Relaxed structures from a DFT study of H2 adsorbed on Ru(0001) precovered with 2.5 (Cp) per nm²

They can include metastable forms and reference structures, such as a clean host or a free molecule. Learned potentials proposed many of the starting structures, and made any amorphous part.

A slab (C20H22Ru100), relaxed in rev-vdW-DF2 with the first 50 atoms held:
142
Lattice="13.5531 0 0 -6.7765 11.7373 0 0 0 22.5" pbc="T T F"
Ru 0 1.565 6
Ru 2.711 1.565 6
Ru 5.421 1.565 6
Ru 8.132 1.565 6
Ru 10.842 1.565 6
Ru -1.355 3.912 6
Ru 1.355 3.912 6
Ru 4.066 3.912 6
Ru 6.777 3.912 6
Ru 9.487 3.912 6
Ru -2.711 6.26 6
Ru 0 6.26 6
Ru 2.711 6.26 6
Ru 5.421 6.26 6
Ru 8.132 6.26 6
Ru -4.066 8.607 6
Ru -1.355 8.607 6
Ru 1.355 8.607 6
Ru 4.066 8.607 6
Ru 6.776 8.607 6
Ru -5.421 10.955 6
Ru -2.711 10.955 6
Ru 0 10.955 6
Ru 2.711 10.955 6
Ru 5.421 10.955 6
Ru 1.355 0.782 8.138
Ru 4.066 0.782 8.138
Ru 6.777 0.782 8.138
Ru 9.487 0.782 8.138
Ru 12.198 0.782 8.138
Ru 0 3.13 8.138
Ru 2.711 3.13 8.138
Ru 5.421 3.13 8.138
Ru 8.132 3.13 8.138
Ru 10.843 3.13 8.138
Ru -1.355 5.477 8.138
Ru 1.355 5.477 8.138
Ru 4.066 5.477 8.138
Ru 6.777 5.477 8.138
Ru 9.487 5.477 8.138
Ru -2.711 7.825 8.138
Ru 0 7.825 8.138
Ru 2.711 7.825 8.138
Ru 5.421 7.825 8.138
Ru 8.132 7.825 8.138
Ru -4.066 10.172 8.138
Ru -1.355 10.172 8.138
Ru 1.355 10.172 8.138
Ru 4.066 10.172 8.138
Ru 6.777 10.172 8.138
Ru 2.705 1.571 10.249
Ru 4.077 8.606 10.243
Ru 6.777 8.599 10.249
Ru 0.003 1.576 10.285
Ru 5.416 1.558 10.275
Ru 8.133 1.563 10.271
Ru 10.836 1.576 10.274
Ru -1.352 3.914 10.264
Ru 1.357 3.913 10.274
Ru 4.071 3.91 10.274
Ru 6.778 3.917 10.266
Ru 9.479 3.917 10.268
Ru -2.715 6.264 10.285
Ru 0 6.257 10.28
Ru 2.713 6.256 10.288
Ru 5.419 6.264 10.255
Ru 8.132 6.262 10.279
Ru -4.063 8.616 10.271
Ru -1.351 8.607 10.253
Ru 1.353 8.61 10.258
Ru 2.711 10.949 10.279
Ru -5.423 10.963 10.271
Ru -2.71 10.954 10.264
Ru -0.001 10.952 10.295
Ru 5.418 10.96 10.286
Ru 1.348 0.808 12.337
Ru 6.79 0.782 12.308
Ru 9.486 0.79 12.321
Ru 12.206 0.77 12.321
Ru 2.709 3.136 12.319
Ru 1.393 5.462 12.319
Ru 4.055 5.482 12.316
Ru 9.478 5.535 12.318
Ru -2.704 7.827 12.318
Ru -0.003 7.835 12.313
Ru 2.718 7.822 12.348
Ru 5.448 7.829 12.336
Ru 8.14 7.825 12.337
Ru 4.057 0.786 12.364
Ru 0.019 3.14 12.436
Ru 5.411 3.13 12.368
Ru 8.142 3.144 12.366
Ru 10.859 3.116 12.371
Ru -1.341 5.499 12.361
Ru 6.775 5.482 12.416
Ru -4.077 10.166 12.363
Ru -1.373 10.181 12.422
Ru 1.343 10.183 12.426
Ru 4.058 10.177 12.373
Ru 6.77 10.17 12.358
H 6.818 8.627 13.448
H 6.736 11.688 13.435
C -2.393 4.521 14.441
C 4.201 0.287 14.477
C 6.566 2.746 14.454
C 11.37 3.084 14.494
C 7.792 3.538 14.478
C 5.419 3.62 14.5
C -0.081 4.157 14.548
C 5.931 5 14.525
C 7.365 4.952 14.529
C -1.113 5.203 14.494
C 2.472 8.216 14.473
C 3.745 8.922 14.46
C 1.423 9.252 14.493
C -2.256 9.678 14.522
C -3.703 9.939 14.508
C 3.518 10.349 14.496
C 2.054 10.55 14.516
C -1.566 10.941 14.517
C -3.874 11.367 14.474
C -0.721 2.877 14.559
H 10.227 5.004 14.742
H 1.982 0.133 14.775
H 6.54 1.7 14.769
H 4.683 8.461 14.777
H 4.459 3.351 14.944
H 0.928 4.338 14.921
H 7.983 5.748 14.947
H 5.352 5.835 14.922
H -1.838 8.754 14.927
H 0.433 9.057 14.908
H -4.436 9.252 14.931
H 4.342 1.212 15.04
H -0.273 1.978 14.979
H 10.68 2.41 15.006
H 8.662 3.189 15.04
H -0.987 6.168 14.989
H 2.353 7.267 15
H 4.214 11.036 14.981
H -0.585 11.081 14.971
H 1.601 11.436 14.967

A slab (C20H22Ru100), relaxed in rev-vdW-DF2 with the first 50 atoms held:
142
Lattice="13.5531 0 0 -6.7765 11.7373 0 0 0 22.5" pbc="T T F"
Ru 0 1.565 6
Ru 2.711 1.565 6
Ru 5.421 1.565 6
Ru 8.132 1.565 6
Ru 10.842 1.565 6
Ru -1.355 3.912 6
Ru 1.355 3.912 6
Ru 4.066 3.912 6
Ru 6.777 3.912 6
Ru 9.487 3.912 6
Ru -2.711 6.26 6
Ru 0 6.26 6
Ru 2.711 6.26 6
Ru 5.421 6.26 6
Ru 8.132 6.26 6
Ru -4.066 8.607 6
Ru -1.355 8.607 6
Ru 1.355 8.607 6
Ru 4.066 8.607 6
Ru 6.776 8.607 6
Ru -5.421 10.955 6
Ru -2.711 10.955 6
Ru 0 10.955 6
Ru 2.711 10.955 6
Ru 5.421 10.955 6
Ru 1.355 0.782 8.138
Ru 4.066 0.782 8.138
Ru 6.777 0.782 8.138
Ru 9.487 0.782 8.138
Ru 12.198 0.782 8.138
Ru 0 3.13 8.138
Ru 2.711 3.13 8.138
Ru 5.421 3.13 8.138
Ru 8.132 3.13 8.138
Ru 10.843 3.13 8.138
Ru -1.355 5.477 8.138
Ru 1.355 5.477 8.138
Ru 4.066 5.477 8.138
Ru 6.777 5.477 8.138
Ru 9.487 5.477 8.138
Ru -2.711 7.825 8.138
Ru 0 7.825 8.138
Ru 2.711 7.825 8.138
Ru 5.421 7.825 8.138
Ru 8.132 7.825 8.138
Ru -4.066 10.172 8.138
Ru -1.355 10.172 8.138
Ru 1.355 10.172 8.138
Ru 4.066 10.172 8.138
Ru 6.777 10.172 8.138
Ru -4.076 8.619 10.244
Ru -5.411 10.964 10.239
Ru -0.006 1.556 10.27
Ru 2.705 1.562 10.277
Ru 5.414 1.564 10.262
Ru 8.135 1.568 10.274
Ru 10.845 1.57 10.265
Ru -1.361 3.913 10.257
Ru 1.354 3.909 10.292
Ru 4.064 3.909 10.281
Ru 6.781 3.915 10.279
Ru 9.489 3.914 10.296
Ru -2.717 6.255 10.254
Ru -0.01 6.258 10.253
Ru 2.705 6.258 10.267
Ru 5.419 6.263 10.278
Ru 8.133 6.263 10.274
Ru -1.352 8.609 10.29
Ru 1.355 8.599 10.277
Ru 4.069 8.604 10.287
Ru 6.774 8.597 10.276
Ru 2.709 10.945 10.269
Ru -2.717 10.956 10.273
Ru 0 10.963 10.28
Ru 5.411 10.951 10.27
Ru 1.366 0.781 12.32
Ru 0.011 3.131 12.318
Ru 2.672 3.111 12.322
Ru 8.127 3.141 12.313
Ru -1.359 5.459 12.303
Ru 4.087 5.487 12.321
Ru 6.753 5.486 12.326
Ru -2.729 7.83 12.344
Ru 5.414 7.814 12.324
Ru -4.072 10.199 12.315
Ru -1.375 10.171 12.31
Ru 1.353 10.168 12.317
Ru 4.063 10.155 12.319
Ru 4.048 0.772 12.437
Ru 6.764 0.77 12.374
Ru 9.485 0.78 12.354
Ru 12.204 0.779 12.364
Ru 5.402 3.139 12.363
Ru 10.846 3.11 12.431
Ru 1.35 5.478 12.367
Ru 9.481 5.464 12.428
Ru 0.003 7.833 12.377
Ru 2.744 7.844 12.44
Ru 8.117 7.818 12.38
Ru 6.769 10.166 12.388
H 6.432 9.869 14.043
H 7.177 10.491 14.022
C 11.064 0.33 14.449
C 6.487 2.054 14.447
C 0.342 6.627 14.433
C -4.329 8.188 14.45
C 4.807 0.415 14.546
C 6.269 0.622 14.499
C 9.829 1.107 14.471
C 12.201 1.216 14.505
C 4.169 1.701 14.538
C 10.24 2.528 14.524
C 11.675 2.592 14.533
C 5.206 2.746 14.489
C 1.626 5.934 14.48
C 8.717 5.895 14.515
C -3.402 6.03 14.503
C 2.663 6.982 14.524
C 8.128 7.25 14.498
C -3.056 7.466 14.46
C 0.558 8.062 14.479
C 2.022 8.271 14.521
H 4.332 11.015 14.746
H 7.419 2.529 14.763
H -0.582 6.154 14.773
H -4.414 9.228 14.774
H -0.394 0.946 14.948
H 3.167 1.884 14.93
H -1.304 3.422 14.949
H -2.734 5.282 14.93
H 3.658 6.806 14.935
H 8.963 0.748 15.034
H 9.611 3.299 14.969
H 5.086 3.702 15.005
H 1.742 4.991 15.02
H 8.191 5.047 14.957
H 7.168 7.475 14.962
H -2.209 7.859 15.028
H -0.134 8.742 14.982
H 2.472 9.164 14.96
H -2.422 11.257 14.975
H 0.184 11.672 14.991

A slab (C20H22Ru100), relaxed in rev-vdW-DF2 with the first 50 atoms held:
142
Lattice="13.5531 0 0 -6.7765 11.7373 0 0 0 22.5" pbc="T T F"
Ru 0 1.565 6
Ru 2.711 1.565 6
Ru 5.421 1.565 6
Ru 8.132 1.565 6
Ru 10.842 1.565 6
Ru -1.355 3.912 6
Ru 1.355 3.912 6
Ru 4.066 3.912 6
Ru 6.777 3.912 6
Ru 9.487 3.912 6
Ru -2.711 6.26 6
Ru 0 6.26 6
Ru 2.711 6.26 6
Ru 5.421 6.26 6
Ru 8.132 6.26 6
Ru -4.066 8.607 6
Ru -1.355 8.607 6
Ru 1.355 8.607 6
Ru 4.066 8.607 6
Ru 6.776 8.607 6
Ru -5.421 10.955 6
Ru -2.711 10.955 6
Ru 0 10.955 6
Ru 2.711 10.955 6
Ru 5.421 10.955 6
Ru 1.355 0.782 8.138
Ru 4.066 0.782 8.138
Ru 6.777 0.782 8.138
Ru 9.487 0.782 8.138
Ru 12.198 0.782 8.138
Ru 0 3.13 8.138
Ru 2.711 3.13 8.138
Ru 5.421 3.13 8.138
Ru 8.132 3.13 8.138
Ru 10.843 3.13 8.138
Ru -1.355 5.477 8.138
Ru 1.355 5.477 8.138
Ru 4.066 5.477 8.138
Ru 6.777 5.477 8.138
Ru 9.487 5.477 8.138
Ru -2.711 7.825 8.138
Ru 0 7.825 8.138
Ru 2.711 7.825 8.138
Ru 5.421 7.825 8.138
Ru 8.132 7.825 8.138
Ru -4.066 10.172 8.138
Ru -1.355 10.172 8.138
Ru 1.355 10.172 8.138
Ru 4.066 10.172 8.138
Ru 6.777 10.172 8.138
Ru 2.709 1.571 10.246
Ru 0.005 1.56 10.292
Ru 5.425 1.56 10.283
Ru 8.137 1.552 10.273
Ru 10.842 1.562 10.269
Ru -1.359 3.914 10.258
Ru 1.347 3.918 10.263
Ru 4.072 3.922 10.268
Ru 6.78 3.918 10.26
Ru 9.479 3.91 10.265
Ru -2.715 6.256 10.287
Ru -0.004 6.26 10.272
Ru 2.71 6.263 10.301
Ru 5.422 6.264 10.268
Ru 8.124 6.26 10.27
Ru -4.066 8.605 10.282
Ru -1.352 8.608 10.271
Ru 1.353 8.602 10.265
Ru 4.061 8.614 10.278
Ru 6.777 8.61 10.256
Ru -5.414 10.952 10.272
Ru -2.712 10.952 10.269
Ru 0 10.95 10.283
Ru 2.709 10.95 10.265
Ru 5.432 10.954 10.271
Ru 6.769 0.752 12.314
Ru 12.204 0.784 12.323
Ru -0.014 3.135 12.348
Ru 2.717 3.147 12.302
Ru 5.41 3.148 12.34
Ru 10.838 3.128 12.318
Ru 4.068 5.512 12.32
Ru 9.487 5.504 12.311
Ru -2.722 7.815 12.322
Ru -0.023 7.842 12.322
Ru 2.729 7.816 12.32
Ru 5.439 7.834 12.322
Ru 8.12 7.818 12.323
Ru -1.346 10.146 12.325
Ru 6.79 10.129 12.32
Ru 1.353 0.767 12.376
Ru 4.063 0.768 12.357
Ru 9.489 0.783 12.358
Ru 8.14 3.144 12.377
Ru -1.376 5.492 12.41
Ru 1.375 5.49 12.431
Ru 6.775 5.496 12.435
Ru -4.058 10.13 12.439
Ru 1.355 10.166 12.449
Ru 4.091 10.164 12.384
C 2.616 1.106 14.425
C 6.902 2.73 14.437
C 1.474 0.211 14.484
C 3.851 0.33 14.468
C 9.396 0.327 14.472
C 5.64 3.461 14.466
C 0.1 3.615 14.46
C 8.006 3.663 14.504
C -1.136 4.41 14.468
C 1.208 4.591 14.503
C 5.992 4.89 14.528
C -0.809 5.813 14.517
C 0.664 5.921 14.526
C 2.204 9.731 14.544
C 3.665 9.931 14.521
C -4.763 10.574 14.535
C -3.33 10.648 14.523
C 1.571 11.021 14.533
C 3.898 11.352 14.462
C 7.419 5.018 14.552
H 11.611 0.083 14.78
H 6.983 1.686 14.751
H 2.568 2.145 14.758
H -2.087 4.003 14.822
H 2.193 4.355 14.91
H 5.309 5.651 14.909
H -2.683 9.869 14.929
H 0.548 0.483 14.995
H 4.728 0.691 15.012
H 9.296 1.258 15.036
H 0.153 2.684 15.034
H 4.769 3.07 14.997
H 8.952 3.43 14.995
H 7.944 5.872 14.98
H -1.454 6.563 14.975
H 1.186 6.768 14.972
H 1.742 8.844 14.977
H 4.366 9.221 14.961
H -5.321 9.739 14.959
H 0.588 11.194 14.973
H -3.797 7.504 15.405
H -3.766 7.551 16.16

A slab (C20H22Ru100), relaxed in rev-vdW-DF2 with the first 50 atoms held:
142
Lattice="13.5531 0 0 -6.7765 11.7373 0 0 0 22.5" pbc="T T F"
Ru 0 1.565 6
Ru 2.711 1.565 6
Ru 5.421 1.565 6
Ru 8.132 1.565 6
Ru 10.842 1.565 6
Ru -1.355 3.912 6
Ru 1.355 3.912 6
Ru 4.066 3.912 6
Ru 6.777 3.912 6
Ru 9.487 3.912 6
Ru -2.711 6.26 6
Ru 0 6.26 6
Ru 2.711 6.26 6
Ru 5.421 6.26 6
Ru 8.132 6.26 6
Ru -4.066 8.607 6
Ru -1.355 8.607 6
Ru 1.355 8.607 6
Ru 4.066 8.607 6
Ru 6.776 8.607 6
Ru -5.421 10.955 6
Ru -2.711 10.955 6
Ru 0 10.955 6
Ru 2.711 10.955 6
Ru 5.421 10.955 6
Ru 1.355 0.782 8.138
Ru 4.066 0.782 8.138
Ru 6.777 0.782 8.138
Ru 9.487 0.782 8.138
Ru 12.198 0.782 8.138
Ru 0 3.13 8.138
Ru 2.711 3.13 8.138
Ru 5.421 3.13 8.138
Ru 8.132 3.13 8.138
Ru 10.843 3.13 8.138
Ru -1.355 5.477 8.138
Ru 1.355 5.477 8.138
Ru 4.066 5.477 8.138
Ru 6.777 5.477 8.138
Ru 9.487 5.477 8.138
Ru -2.711 7.825 8.138
Ru 0 7.825 8.138
Ru 2.711 7.825 8.138
Ru 5.421 7.825 8.138
Ru 8.132 7.825 8.138
Ru -4.066 10.172 8.138
Ru -1.355 10.172 8.138
Ru 1.355 10.172 8.138
Ru 4.066 10.172 8.138
Ru 6.777 10.172 8.138
Ru 2.706 1.573 10.249
Ru 4.073 8.608 10.248
Ru 6.776 8.601 10.249
Ru 0.003 1.576 10.285
Ru 5.416 1.557 10.278
Ru 8.134 1.563 10.272
Ru 10.837 1.576 10.274
Ru -1.35 3.916 10.264
Ru 1.358 3.912 10.273
Ru 4.072 3.909 10.275
Ru 6.779 3.917 10.267
Ru 9.479 3.917 10.268
Ru -2.714 6.264 10.285
Ru 0.001 6.257 10.279
Ru 2.715 6.255 10.284
Ru 5.419 6.267 10.257
Ru 8.132 6.261 10.278
Ru -4.06 8.615 10.272
Ru -1.353 8.606 10.252
Ru 1.351 8.611 10.252
Ru 2.71 10.949 10.281
Ru -5.422 10.963 10.271
Ru -2.709 10.956 10.262
Ru -0.002 10.952 10.296
Ru 5.419 10.958 10.288
Ru 1.351 0.812 12.339
Ru 6.79 0.783 12.309
Ru 9.49 0.789 12.32
Ru 12.211 0.771 12.32
Ru 2.71 3.138 12.32
Ru 1.395 5.467 12.318
Ru 4.055 5.488 12.316
Ru 9.479 5.537 12.318
Ru -2.699 7.826 12.322
Ru 0 7.832 12.313
Ru 2.714 7.827 12.34
Ru 5.445 7.832 12.334
Ru 8.141 7.824 12.337
Ru 4.06 0.785 12.373
Ru 0.021 3.142 12.436
Ru 5.409 3.134 12.367
Ru 8.143 3.147 12.368
Ru 10.861 3.117 12.368
Ru -1.339 5.5 12.364
Ru 6.777 5.483 12.415
Ru -4.077 10.164 12.351
Ru -1.37 10.18 12.421
Ru 1.348 10.188 12.417
Ru 4.066 10.184 12.397
Ru 6.774 10.171 12.357
H 6.827 8.621 13.444
H 6.745 11.688 13.437
C -2.384 4.531 14.44
C 4.255 0.281 14.487
C 6.595 2.748 14.451
C 11.367 3.091 14.491
C 5.435 3.608 14.497
C 7.809 3.554 14.48
C 5.931 4.994 14.526
C 7.365 4.964 14.531
C -1.097 5.201 14.497
C 2.635 8.289 14.467
C 3.839 9.122 14.488
C 1.495 9.219 14.476
C -2.329 9.662 14.515
C -3.759 9.998 14.495
C 3.47 10.511 14.515
C 1.992 10.575 14.51
C -1.57 10.884 14.525
C -3.851 11.436 14.466
C -0.726 2.872 14.559
C -0.075 4.145 14.551
H 10.241 5.023 14.741
H 2.03 0.25 14.762
H 6.583 1.701 14.763
H 4.807 8.753 14.83
H 4.482 3.327 14.947
H 0.935 4.317 14.925
H 5.341 5.823 14.917
H 7.974 5.767 14.949
H -1.96 8.711 14.905
H 0.515 8.926 14.861
H -4.527 9.354 14.922
H 4.443 1.201 15.044
H -0.287 1.967 14.976
H 10.671 2.425 15.005
H 8.685 3.215 15.038
H -0.961 6.166 14.989
H 2.596 7.345 15.018
H -0.592 10.965 14.998
H 4.093 11.283 14.968
H 1.456 11.407 14.971

A slab (C20H22Ru100), relaxed in rev-vdW-DF2 with the first 50 atoms held:
142
Lattice="13.5531 0 0 -6.7765 11.7373 0 0 0 25" pbc="T T F"
Ru 0 1.565 6
Ru 2.711 1.565 6
Ru 5.421 1.565 6
Ru 8.132 1.565 6
Ru 10.842 1.565 6
Ru -1.355 3.912 6
Ru 1.355 3.912 6
Ru 4.066 3.912 6
Ru 6.777 3.912 6
Ru 9.487 3.912 6
Ru -2.711 6.26 6
Ru 0 6.26 6
Ru 2.711 6.26 6
Ru 5.421 6.26 6
Ru 8.132 6.26 6
Ru -4.066 8.607 6
Ru -1.355 8.607 6
Ru 1.355 8.607 6
Ru 4.066 8.607 6
Ru 6.776 8.607 6
Ru -5.421 10.955 6
Ru -2.711 10.955 6
Ru 0 10.955 6
Ru 2.711 10.955 6
Ru 5.421 10.955 6
Ru 1.355 0.782 8.138
Ru 4.066 0.782 8.138
Ru 6.777 0.782 8.138
Ru 9.487 0.782 8.138
Ru 12.198 0.782 8.138
Ru 0 3.13 8.138
Ru 2.711 3.13 8.138
Ru 5.421 3.13 8.138
Ru 8.132 3.13 8.138
Ru 10.843 3.13 8.138
Ru -1.355 5.477 8.138
Ru 1.355 5.477 8.138
Ru 4.066 5.477 8.138
Ru 6.777 5.477 8.138
Ru 9.487 5.477 8.138
Ru -2.711 7.825 8.138
Ru 0 7.825 8.138
Ru 2.711 7.825 8.138
Ru 5.421 7.825 8.138
Ru 8.132 7.825 8.138
Ru -4.066 10.172 8.138
Ru -1.355 10.172 8.138
Ru 1.355 10.172 8.138
Ru 4.066 10.172 8.138
Ru 6.777 10.172 8.138
Ru 9.48 3.911 10.249
Ru 0.002 1.568 10.28
Ru 2.712 1.565 10.264
Ru 5.416 1.564 10.3
Ru 8.124 1.556 10.265
Ru 10.846 1.565 10.287
Ru -1.353 3.916 10.271
Ru 1.356 3.908 10.271
Ru 4.065 3.917 10.269
Ru 6.766 3.918 10.267
Ru -2.704 6.254 10.271
Ru 0.002 6.261 10.281
Ru 2.711 6.265 10.288
Ru 5.419 6.264 10.259
Ru 8.137 6.256 10.297
Ru -4.058 8.598 10.269
Ru -1.358 8.606 10.254
Ru 1.354 8.615 10.27
Ru 4.065 8.617 10.261
Ru 6.778 8.612 10.267
Ru 2.709 10.948 10.262
Ru -5.416 10.959 10.266
Ru -2.719 10.954 10.275
Ru -0.004 10.953 10.266
Ru 5.431 10.957 10.271
Ru 4.083 0.766 12.318
Ru 6.748 0.76 12.319
Ru 9.465 0.78 12.335
Ru 12.222 0.799 12.312
Ru 0.03 3.139 12.325
Ru 2.688 3.137 12.319
Ru 8.121 3.114 12.299
Ru 1.359 5.492 12.322
Ru -2.667 7.837 12.319
Ru 0.002 7.836 12.32
Ru 2.694 7.812 12.311
Ru 5.423 7.834 12.315
Ru 8.138 7.82 12.319
Ru -1.358 10.149 12.322
Ru 1.36 0.785 12.449
Ru 5.418 3.102 12.432
Ru 10.854 3.136 12.367
Ru -1.311 5.489 12.44
Ru 4.05 5.485 12.394
Ru 6.766 5.485 12.363
Ru 9.505 5.485 12.372
Ru -4.05 10.152 12.402
Ru 1.338 10.165 12.43
Ru 4.059 10.166 12.399
Ru 6.782 10.164 12.352
C 9.891 4.154 14.434
C 0.676 0.131 14.519
C 2.1 0.325 14.547
C 9.377 0.383 14.456
C 4.662 3.529 14.522
C 11.202 3.519 14.48
C 6.096 3.624 14.512
C -1.359 4.611 14.529
C 4.106 4.896 14.507
C 6.48 5.051 14.472
C 10.048 5.602 14.482
C 5.228 5.808 14.462
C -2.054 5.866 14.534
C -5.081 9.749 14.478
C 3.482 9.917 14.525
C 7.165 10.418 14.465
C -4.034 10.734 14.536
C 1.484 11.162 14.514
C 3.825 11.314 14.46
C 2.007 9.827 14.551
H 8.98 3.647 14.764
H 5.171 6.849 14.796
H -4.954 8.717 14.817
H 4.781 11.711 14.803
H -0.019 0.859 14.94
H 4.126 2.681 14.948
H 6.741 2.847 14.927
H -0.354 4.476 14.931
H -1.635 6.787 14.94
H 0.491 11.434 14.88
H 2.57 1.2 14.996
H 9.329 1.328 15.006
H 11.361 2.578 15.012
H 3.154 5.148 14.977
H 7.339 5.419 15.04
H 9.337 6.242 15.009
H 1.476 8.976 14.978
H 4.117 9.164 14.995
H 6.333 9.991 15.034
H -3.052 10.549 14.97
H -0.993 9.354 16.507
H -1.397 8.799 16.813
